Relaxed structures: Fm-3m LaS(100) on Fm-3m MgO(100)

5 cells of LaS(100) on 10 of MgO(100), with [031] along [01-2]; the film is strained by +0.9% and +0.9% in the plane and −0.2% along its normal. The learned potential PET-MAD placed the film on the substrate, for up to three pairs of terminations. DFT then relaxed up to 6 Å on each side of the interface, with the rest of the substrate held and the rest of the film rigid, and the same atoms of each slab alone.

The interface (20 La, 90 Mg, 90 O and 20 S atoms), relaxed in r2SCAN+rVV10:
220
Lattice="2.9591 8.8772 0 -8.8772 2.9591 0 0 0 43.2" pbc="T T F"
O -4.441 1.479 7.254
O -1.482 1.479 7.254
Mg -5.921 2.959 7.27
Mg -2.962 2.959 7.27
Mg -0.003 2.959 7.27
O -7.4 4.438 7.254
O -4.441 4.438 7.254
O -1.482 4.438 7.254
O 1.477 4.438 7.254
Mg -5.921 5.918 7.27
Mg -2.962 5.918 7.27
Mg -0.003 5.918 7.27
O -4.441 7.397 7.254
O -1.482 7.397 7.254
O 1.477 7.397 7.254
Mg -5.921 8.877 7.27
Mg -2.962 8.877 7.27
Mg -0.003 8.877 7.27
Mg 2.956 8.877 7.27
O -4.441 10.357 7.254
Mg -4.441 1.479 9.358
Mg -1.482 1.479 9.358
O -5.921 2.959 9.377
O -2.962 2.959 9.377
O -0.003 2.958 9.377
Mg -7.4 4.439 9.358
Mg -4.441 4.439 9.358
Mg -1.482 4.439 9.358
Mg 1.477 4.439 9.358
O -5.921 5.918 9.377
O -2.962 5.918 9.377
O -0.003 5.918 9.377
Mg -4.441 7.397 9.358
Mg -1.482 7.397 9.358
Mg 1.477 7.397 9.358
O -5.921 8.877 9.377
O -2.962 8.877 9.377
O -0.003 8.877 9.377
O 2.956 8.877 9.377
Mg -4.441 10.357 9.358
O -1.481 1.479 11.47
Mg -5.92 2.959 11.452
Mg -2.961 2.959 11.452
Mg -0.002 2.959 11.452
O -7.399 4.438 11.47
O -4.44 4.438 11.47
O -1.481 4.438 11.47
O 1.478 4.438 11.47
Mg -5.92 5.918 11.452
Mg -2.961 5.918 11.452
Mg -0.002 5.918 11.452
O -4.44 7.397 11.47
O -1.481 7.397 11.47
O 1.478 7.397 11.47
Mg -5.92 8.877 11.452
Mg -2.961 8.877 11.452
Mg -0.002 8.877 11.452
Mg 2.957 8.877 11.452
O -4.44 10.356 11.47
O -1.481 10.356 11.47
O 0 0 13.553
Mg -4.439 1.48 13.553
Mg -1.48 1.48 13.553
O -5.918 2.959 13.553
O -2.959 2.959 13.553
O 0 2.959 13.553
Mg -7.398 4.439 13.553
Mg -4.439 4.439 13.553
Mg -1.48 4.439 13.553
Mg 1.48 4.439 13.553
O -5.918 5.918 13.553
O -2.959 5.918 13.553
O 0 5.918 13.553
Mg -4.439 7.398 13.553
Mg -1.479 7.398 13.553
Mg 1.48 7.398 13.553
O -5.918 8.877 13.553
O -2.959 8.877 13.553
O 0 8.877 13.553
Mg -4.439 10.357 13.553
Mg 0 0 15.645
O -4.439 1.48 15.645
O -1.48 1.48 15.645
Mg -5.918 2.959 15.645
Mg -2.959 2.959 15.645
Mg 0 2.959 15.645
O -7.398 4.439 15.645
O -4.439 4.439 15.645
O -1.48 4.439 15.645
O 1.48 4.439 15.645
Mg -5.918 5.918 15.645
Mg -2.959 5.918 15.645
Mg 0 5.918 15.645
O -4.439 7.398 15.645
O -1.479 7.398 15.645
O 1.48 7.398 15.645
Mg -5.918 8.877 15.645
Mg -2.959 8.877 15.645
Mg 0 8.877 15.645
O -4.439 10.357 15.645
O 0 0 17.737
Mg -4.439 1.479 17.737
Mg -1.48 1.48 17.737
O -5.918 2.959 17.737
O -2.959 2.959 17.737
O 0 2.959 17.737
Mg -7.398 4.439 17.737
Mg -4.439 4.439 17.737
Mg -1.48 4.439 17.737
Mg 1.48 4.439 17.737
O -5.918 5.918 17.737
O -2.959 5.918 17.737
O 0 5.918 17.737
Mg -4.439 7.398 17.737
Mg -1.479 7.398 17.737
Mg 1.48 7.398 17.737
O -5.918 8.877 17.737
O -2.959 8.877 17.737
O 0 8.877 17.737
Mg -4.439 10.357 17.737
O -1.477 1.467 19.834
Mg 0.009 2.947 19.826
Mg -2.971 2.951 19.826
O -7.395 4.425 19.848
O -4.451 4.437 19.834
O -1.479 4.439 19.809
Mg -5.918 5.918 19.843
Mg -2.967 5.93 19.826
Mg 0.013 5.926 19.826
O -7.385 7.399 19.834
O -4.441 7.412 19.848
O -1.481 7.41 19.834
O 1.494 7.4 19.848
Mg 0 8.877 19.843
O -1.493 10.354 19.848
Mg -5.927 2.954 19.852
Mg -5.909 8.883 19.852
Mg -2.964 8.886 19.852
O -4.438 10.357 19.863
Mg -5.912 11.827 19.852
Mg -1.479 4.438 21.847
Mg -1.485 1.462 21.926
O 0.004 2.937 21.881
O -2.98 2.956 21.88
Mg -4.455 4.445 21.925
O -5.918 5.918 21.942
O -2.962 5.94 21.88
O 0.022 5.921 21.881
Mg -7.38 7.392 21.927
Mg -1.473 7.414 21.926
O 0.001 8.877 21.942
Mg -4.457 1.487 21.98
O -5.94 2.953 22.012
Mg -7.405 4.42 21.981
Mg -4.43 7.417 21.98
Mg 1.499 7.39 21.981
O -5.895 8.884 22.013
O -2.965 8.9 22.012
Mg -4.438 10.357 22.019
O -5.912 11.814 22.013
Mg -2.936 3.018 23.914
Mg -0.059 2.982 23.916
O -1.479 4.438 23.854
Mg -2.899 5.895 23.914
Mg -0.023 5.859 23.916
O -1.52 1.52 24.004
O 1.44 4.398 24.005
O -4.398 4.479 24.002
Mg -5.917 5.918 24.03
O -1.439 7.358 24.003
Mg 0 8.877 24.03
O -4.387 1.523 24.136
O -7.44 4.49 24.138
O -4.394 7.347 24.138
O 1.429 7.354 24.14
Mg -0.066 0.043 24.212
Mg -5.874 3.026 24.209
Mg -5.96 8.81 24.212
Mg -2.891 8.835 24.209
O -4.437 10.357 24.403
S -0.812 0.312 26.968
S -5.601 3.783 26.968
S -1.47 4.442 27
S -6.219 8.058 26.969
S -2.129 8.571 26.968
La -3.252 1.984 27.125
La -7.891 5.618 27.124
La -3.929 6.223 27.124
La 0.312 6.899 27.124
La -4.431 10.359 27.083
S -3.253 2.094 29.984
S 0.878 2.658 29.984
La -5.614 3.87 29.95
La -1.469 4.441 29.953
S -3.817 6.225 29.984
S 0.314 6.789 29.984
La -6.202 7.971 29.95
La -2.041 8.586 29.95
La 2.06 9.174 29.95
S -4.429 10.36 29.986
S -0.879 0.3 32.897
La -3.244 2.074 32.908
S -5.614 3.85 32.897
S -1.471 4.442 32.897
La -7.979 5.625 32.908
La -3.836 6.217 32.908
La 0.307 6.809 32.908
S -6.205 7.993 32.897
S -2.063 8.585 32.897
La -4.428 10.359 32.908
La -0.88 0.299 35.693
La -5.614 3.85 35.693
La -1.471 4.442 35.693
La -6.206 7.993 35.693
La -2.063 8.585 35.693
S -3.246 2.075 35.937
S -7.98 5.626 35.937
S -3.837 6.218 35.937
S 0.305 6.809 35.937
S -4.429 10.36 35.937

The strained slab of Fm-3m LaS(100) alone (20 La and 20 S atoms), relaxed in r2SCAN+rVV10:
40
Lattice="2.9591 8.8772 0 -8.8772 2.9591 0 0 0 22.4" pbc="T T F"
S -0.875 0.3 6.688
S -5.609 3.851 6.688
S -1.466 4.443 6.688
S -6.201 7.994 6.688
S -2.058 8.586 6.688
La -3.242 2.076 6.931
La -7.976 5.627 6.931
La -3.834 6.218 6.931
La 0.309 6.81 6.931
La -4.425 10.361 6.93
La -0.874 0.3 9.706
La -5.609 3.85 9.706
La -1.466 4.442 9.706
La -6.2 7.993 9.706
La -2.058 8.585 9.706
S -3.241 2.075 9.751
S -7.975 5.626 9.751
S -3.833 6.217 9.751
S 0.31 6.809 9.751
S -4.425 10.36 9.751
S -0.874 0.298 12.65
S -5.609 3.849 12.65
S -1.466 4.441 12.65
S -6.2 7.992 12.65
S -2.058 8.584 12.65
La -3.239 2.073 12.661
La -7.974 5.624 12.661
La -3.831 6.215 12.661
La 0.312 6.807 12.661
La -4.423 10.358 12.661
La -0.875 0.298 15.445
La -5.609 3.849 15.445
La -1.467 4.441 15.445
La -6.201 7.992 15.445
La -2.058 8.583 15.445
S -3.241 2.074 15.689
S -7.975 5.625 15.689
S -3.832 6.216 15.689
S 0.31 6.808 15.689
S -4.424 10.359 15.689
